Relaxed point defects in V2C (Pbcn)

Each is one defect in a periodic cell, named by the atoms that it adds and removes. Nearby atoms may have rearranged, and its site needn't be the most stable one. Unless it was free, the lattice is the bulk crystal's, which may come from another functional.

One C vacancy (C31V64), relaxed in r2SCAN:
95
Lattice="9.0222 -5.7379 0 18.0444 0 0 -9.0222 11.4757 10.0048" pbc="T T T"
V 10.081 -5.074 0.377
V 14.628 -5.065 0.376
V 19.144 -5.065 0.377
V 23.644 -5.068 0.383
V 5.667 -2.197 0.367
V 10.171 -2.167 0.44
V 14.697 -2.192 0.385
V 19.202 -2.199 0.375
C 22.552 -3.584 1.247
C 2.248 -0.709 1.238
C 6.758 -0.717 1.25
C 13.537 -3.584 1.254
C 18.044 -3.589 1.251
C 11.287 -0.717 1.251
C 15.796 -0.709 1.263
V 7.874 -2.167 2.061
V 12.378 -2.197 2.135
V 16.887 -2.199 2.126
V 21.391 -2.192 2.116
V 3.423 0.67 2.118
V 7.923 0.673 2.124
V 12.439 0.673 2.125
V 16.986 0.664 2.124
V 5.6 -0.662 2.88
V 10.115 -0.675 2.877
V 14.63 -0.665 2.884
V 19.149 -0.673 2.873
V 1.174 2.165 2.853
V 5.677 2.201 2.882
V 10.181 2.197 2.883
V 14.7 2.206 2.87
C 2.259 0.721 3.746
C 15.799 0.726 3.736
C 0.005 3.571 3.707
C 13.539 3.59 3.746
C 6.767 0.722 3.755
C 11.279 0.72 3.756
C 4.512 3.59 3.758
C 9.025 3.586 3.758
V 3.353 2.195 4.626
V 7.862 2.194 4.635
V 12.378 2.198 4.617
V 16.894 2.206 4.588
V -1.095 5.058 4.609
V 3.418 5.069 4.63
V 7.93 5.068 4.622
V 12.434 5.063 4.618
V 5.61 0.665 5.386
V 10.117 0.672 5.385
V 14.634 0.675 5.377
V 19.138 0.668 5.375
V 1.16 3.539 5.357
V 5.675 3.538 5.386
V 10.179 3.536 5.392
V 14.691 3.537 5.383
C 18.042 2.149 6.236
C 4.511 2.145 6.253
C 9.025 2.149 6.271
C 13.533 2.145 6.253
C 2.25 5.016 6.254
C 6.773 5.016 6.252
C 11.271 5.013 6.256
C 15.795 5.013 6.25
V 3.347 3.538 7.12
V 7.862 3.539 7.149
V 12.376 3.537 7.123
V 16.888 3.536 7.114
V -1.093 6.406 7.131
V 3.411 6.413 7.129
V 7.928 6.41 7.121
V 12.434 6.403 7.12
V 1.093 5.068 7.884
V 5.605 5.069 7.876
V 10.117 5.058 7.897
V 14.632 5.063 7.888
V -3.353 7.933 7.88
V 1.15 7.944 7.918
V 5.666 7.935 7.889
V 10.182 7.932 7.871
C 6.766 6.458 8.75
C -4.512 9.328 8.748
C 9.019 9.324 8.748
C 2.245 6.463 8.77
C 11.277 6.46 8.751
C 15.785 6.459 8.76
C -0.005 9.309 8.799
C 4.505 9.328 8.76
V 3.345 7.944 9.636
V 7.863 7.935 9.623
V 12.368 7.939 9.624
V -5.608 10.811 9.622
V -1.093 10.8 9.629
V 3.422 10.813 9.626
V 7.918 10.803 9.633
V -1.174 7.902 9.653

One interstitial He atom (C16HeV32), relaxed in r2SCAN with the lattice free:
49
Lattice="9.0241 11.5259 0.0031 -13.5381 -17.286 5.0066 18.0481 11.526 -0.0004" pbc="T T T"
V 1.041 0.584 0.329
V 5.701 3.535 0.362
V 5.61 6.409 0.376
V 10.128 6.42 0.37
V 10.197 9.287 0.375
V 14.704 9.3 0.382
V 14.637 12.183 0.367
V 19.175 15.114 0.365
He 2.319 1.64 0.982
C 4.539 2.158 1.242
C 6.78 5.023 1.244
C 9.031 7.9 1.241
C 13.55 7.897 1.247
C 11.294 10.776 1.245
C 15.797 10.788 1.244
C 18.07 13.677 1.249
C 20.315 16.553 1.244
V -1.152 -2.224 2.105
V 7.864 3.535 2.113
V 3.403 3.584 2.121
V 7.947 6.413 2.113
V 12.451 6.421 2.115
V 12.384 9.291 2.111
V 16.963 12.184 2.114
V 3.472 0.624 2.151
V -3.412 -6.458 2.867
V 1.174 -3.573 2.871
V 1.1 -0.682 2.872
V 5.61 -0.682 2.866
V 5.69 2.194 2.876
V 10.152 2.196 2.935
V 10.133 5.073 2.875
V 14.714 7.962 2.875
C -2.246 -5.067 3.739
C 0.028 -2.15 3.736
C 4.511 -2.179 3.734
C 6.775 0.704 3.745
C 11.29 6.469 3.747
C -4.496 -7.945 3.757
C 2.262 0.708 3.751
C 9.019 3.606 3.753
V -5.669 -9.331 4.62
V -1.079 -6.463 4.618
V -1.098 -3.565 4.555
V 3.363 -3.575 4.62
V 3.427 -0.69 4.622
V 7.934 -0.688 4.615
V 7.872 2.187 4.621
V 12.437 5.066 4.621

One interstitial H atom (C24HV48), relaxed in r2SCAN with the lattice free:
73
Lattice="9.026 -11.4801 0.0021 13.5378 -17.2201 -4.9991 -13.539 34.4402 -0.0032" pbc="T T T"
V 19.148 -22.298 -4.606
V 14.632 -16.56 -4.609
V 14.699 -13.689 -4.61
V 14.625 -10.821 -4.602
V 10.188 -7.949 -4.612
V 10.119 -5.078 -4.613
V 10.188 -2.209 -4.609
V 10.132 0.666 -4.609
V 5.674 3.533 -4.611
V 5.61 6.399 -4.611
V 5.676 9.268 -4.608
V 1.167 15.011 -4.612
C 15.795 -17.949 -3.736
C 13.54 -15.077 -3.738
C 11.284 -12.21 -3.738
C 9.029 -9.338 -3.736
C 11.28 -6.469 -3.74
C 9.022 -3.597 -3.742
C 6.767 -0.728 -3.74
C 4.512 2.144 -3.738
C 6.771 5.01 -3.738
C 4.512 7.882 -3.741
C 2.26 10.75 -3.739
C 0.003 13.622 -3.739
V 12.376 -13.691 -2.865
V 12.446 -10.82 -2.865
V 7.865 -7.948 -2.866
V 7.93 -5.076 -2.869
V 7.865 -2.205 -2.868
V 7.929 0.66 -2.868
V 3.349 3.531 -2.871
V 3.408 6.408 -2.87
V 3.349 9.271 -2.867
V 3.421 12.142 -2.865
V -1.159 15.008 -2.871
V -1.086 17.876 -2.876
V 10.124 -12.163 -2.108
V 10.19 -9.29 -2.108
V 5.61 -6.42 -2.108
V 5.677 -3.549 -2.111
V 5.608 -0.679 -2.109
V 5.676 2.194 -2.11
V 1.091 5.057 -2.116
V 1.159 7.935 -2.116
V 1.095 10.801 -2.113
V 1.164 13.668 -2.112
V -3.409 16.543 -2.104
V -3.353 19.405 -2.109
C 9.025 -7.901 -1.237
C 6.77 -5.029 -1.238
C 4.514 -2.159 -1.239
C 2.258 0.71 -1.239
C 4.513 3.58 -1.239
C 2.212 6.454 -1.239
C -0.001 9.323 -1.239
C -2.256 12.191 -1.242
C 0.004 15.056 -1.24
H -4.512 17.894 -1.241
C -2.211 17.932 -1.241
C -4.511 20.803 -1.24
C -6.769 23.669 -1.24
V 7.865 -9.291 -0.366
V 3.356 -3.547 -0.362
V 3.419 -0.68 -0.367
V 3.349 2.194 -0.368
V -1.095 5.06 -0.369
V -1.162 7.932 -0.368
V -1.094 10.803 -0.367
V -1.162 13.668 -0.367
V -5.616 16.544 -0.378
V -5.671 19.406 -0.371
V -5.608 22.276 -0.37
V -10.114 28.015 -0.366

One interstitial O atom (C24OV48), relaxed in r2SCAN with the lattice free:
73
Lattice="-9.053 11.4843 -0.0056 13.5817 -17.2271 5.0122 13.5798 0.0003 0.0062" pbc="T T T"
V 5.64 0.648 0.391
V 1.089 0.675 0.359
V 10.155 0.659 0.378
V 5.694 3.521 0.396
V 10.213 3.529 0.383
V 1.163 3.554 0.39
V -3.461 6.394 0.398
V 1.176 6.43 0.365
V 5.637 6.397 0.389
V -3.364 9.272 0.367
V 1.192 9.279 0.378
V 5.704 9.274 0.376
C 9.076 -3.614 1.25
C 2.253 -0.719 1.236
C -0.01 2.15 1.239
C -2.27 5.007 1.244
C 4.526 -3.589 1.259
C 13.597 -3.598 1.265
C 6.803 -0.747 1.255
C 11.325 -0.727 1.255
C 4.522 2.13 1.254
C 9.062 2.144 1.253
C 2.28 5.017 1.264
C 6.803 5.007 1.257
V 7.95 -5.089 2.115
V 12.505 -5.079 2.146
V 17.015 -5.079 2.137
V 3.365 -2.189 2.108
V 7.915 -2.224 2.112
V 12.423 -2.208 2.131
V 7.999 0.638 2.101
V 3.365 0.69 2.134
V 12.478 0.666 2.126
V -1.167 3.534 2.121
V 3.349 3.531 2.124
V 7.898 3.528 2.133
V 1.057 -0.684 2.848
V 10.208 -9.275 2.87
V 14.739 -9.321 2.903
V 19.28 -9.296 2.892
V 5.63 -6.425 2.882
V 10.155 -6.416 2.893
V 14.69 -6.427 2.889
V 10.23 -3.563 2.879
V 5.69 -3.539 2.89
V 14.758 -3.546 2.888
V 5.696 -0.686 2.911
V 10.165 -0.689 2.887
C 6.792 -5.023 3.741
C 11.153 -10.778 3.761
O 13.587 -10.76 3.759
C 16.02 -10.788 3.755
C 20.375 -10.776 3.767
C 9.05 -7.895 3.756
C 13.59 -7.896 3.758
C 18.117 -7.899 3.763
C 11.326 -5.034 3.768
C 15.852 -5.027 3.762
C 9.072 -2.183 3.755
C 13.579 -2.168 3.762
C 4.529 -2.14 3.751
V 12.423 -15.02 4.621
V 16.947 -15.043 4.639
V 21.474 -15.04 4.635
V 12.42 -12.167 4.597
V 21.537 -12.166 4.639
V 7.886 -9.286 4.632
V 12.438 -9.321 4.613
V 16.965 -9.285 4.645
V 7.956 -6.415 4.621
V 12.485 -6.437 4.629
V 17.022 -6.416 4.633
V 17.061 -12.183 4.664

One interstitial F atom (C24FV48), relaxed in r2SCAN with the lattice free:
73
Lattice="-9.0694 11.4798 -0.0012 13.6039 -17.2203 5.0123 13.6044 0.0002 -0.0006" pbc="T T T"
V 1.089 0.674 0.36
V 5.651 0.653 0.381
V 10.179 0.662 0.378
V 1.16 3.549 0.39
V 5.714 3.527 0.374
V 10.222 3.526 0.375
V -3.479 6.39 0.395
V 1.208 6.405 0.428
V 5.645 6.398 0.38
V -3.364 9.268 0.371
V 1.171 9.272 0.378
V 5.705 9.273 0.375
C 9.07 -3.62 1.232
C 2.245 -0.736 1.232
C 6.833 -0.736 1.238
C 11.342 -0.733 1.249
C -0.013 2.143 1.241
C 6.814 5.017 1.249
C 4.531 -3.588 1.256
C 13.618 -3.6 1.26
C 4.556 2.125 1.269
C 9.08 2.145 1.251
C -2.295 5.004 1.268
C 2.299 4.991 1.27
V 7.964 -5.087 2.117
V 12.526 -5.082 2.14
V 17.04 -5.068 2.131
V 3.376 -2.187 2.113
V 7.927 -2.222 2.129
V 12.442 -2.211 2.126
V 8.028 0.641 2.108
V 3.341 0.67 2.076
V 12.497 0.661 2.12
V -1.172 3.528 2.125
V 3.388 3.53 2.129
V 7.906 3.533 2.127
V 10.214 -9.282 2.872
V 19.316 -9.289 2.886
V 14.88 -9.229 2.854
V 5.636 -6.416 2.894
V 10.187 -6.425 2.902
V 14.718 -6.415 2.885
V 10.244 -3.568 2.874
V 5.695 -3.533 2.892
V 14.779 -3.545 2.884
V 1.057 -0.684 2.857
V 5.747 -0.727 2.869
V 10.185 -0.69 2.884
C 6.799 -5.013 3.745
C 11.208 -10.774 3.763
F 13.61 -10.781 3.759
C 16.01 -10.78 3.751
C 20.41 -10.768 3.758
C 9.063 -7.893 3.757
C 13.62 -7.916 3.758
C 18.145 -7.896 3.757
C 11.35 -5.028 3.765
C 15.877 -5.021 3.76
C 9.088 -2.181 3.755
C 13.598 -2.167 3.76
C 4.537 -2.124 3.756
V 12.448 -15.014 4.616
V 16.982 -15.042 4.643
V 21.509 -15.032 4.635
V 12.399 -12.207 4.646
V 21.572 -12.157 4.631
V 7.897 -9.283 4.633
V 16.999 -9.288 4.643
V 7.959 -6.415 4.613
V 12.513 -6.425 4.625
V 17.039 -6.417 4.625
V 17.088 -12.179 4.653
V 12.348 -9.23 4.654

One interstitial Cl atom (C24ClV48), relaxed in r2SCAN with the lattice free:
73
Lattice="-9.0683 11.5635 0.0009 13.5993 -17.3474 5.024 -13.6053 34.6884 -0.006" pbc="T T T"
V -3.451 6.425 0.418
V -3.375 9.31 0.411
V -7.973 12.22 0.424
V -7.909 15.089 0.414
V -7.89 20.889 0.413
V -12.45 23.842 0.424
V -12.494 29.566 0.413
V -12.423 32.468 0.41
V -17.027 35.326 0.385
V -16.945 38.241 0.375
V -12.489 26.695 0.46
V -8.109 17.934 0.571
C -0.002 2.149 1.296
C -2.27 5.038 1.293
C -4.548 7.917 1.284
C -6.81 10.817 1.299
C -4.701 13.7 1.273
C -6.82 16.584 1.332
C -9.094 19.52 1.31
C -11.339 22.35 1.255
C -11.318 25.264 1.259
C -8.893 25.289 1.273
C -11.334 28.173 1.277
C -13.588 31.066 1.291
C -15.863 33.948 1.279
V -10.12 23.804 2
V -10.184 26.698 2.088
V 3.357 -2.244 2.164
V -1.164 3.55 2.17
V -1.115 6.432 2.17
V -1.187 9.324 2.175
V -5.662 12.202 2.179
V -5.743 15.108 2.192
V -5.635 18.012 2.172
V -5.702 20.905 2.166
V -10.177 29.561 2.151
V -14.7 35.345 2.161
V -3.554 10.76 2.818
V 5.64 -6.463 2.927
V 1.089 -0.682 2.926
V 1.148 2.193 2.945
V -3.384 7.955 2.919
V -3.482 13.801 2.863
V -3.442 16.654 2.931
V -7.912 19.557 2.936
V -7.948 22.429 2.908
V -7.871 25.347 2.94
V -12.432 31.107 2.913
V 1.106 5.081 2.966
C 6.791 -5.081 3.808
C 4.509 -2.217 3.815
C 2.249 0.703 3.817
C -0.016 3.603 3.812
C 2.272 6.493 3.785
C 0.008 9.367 3.787
Cl -2.295 12.245 3.841
C -4.558 15.177 3.816
C -2.262 18.051 3.781
C -4.521 20.952 3.782
C -6.807 23.831 3.793
C -9.046 26.762 3.784
V -5.635 22.431 4.649
V 7.892 -9.363 4.677
V 7.948 -6.479 4.685
V 3.368 -3.594 4.677
V 3.414 -0.701 4.688
V 3.336 2.198 4.689
V 3.443 5.087 4.658
V -1.184 7.97 4.655
V -1.103 13.868 4.697
V -1.093 16.67 4.671
V -5.639 19.493 4.654
V -1.023 10.759 4.784
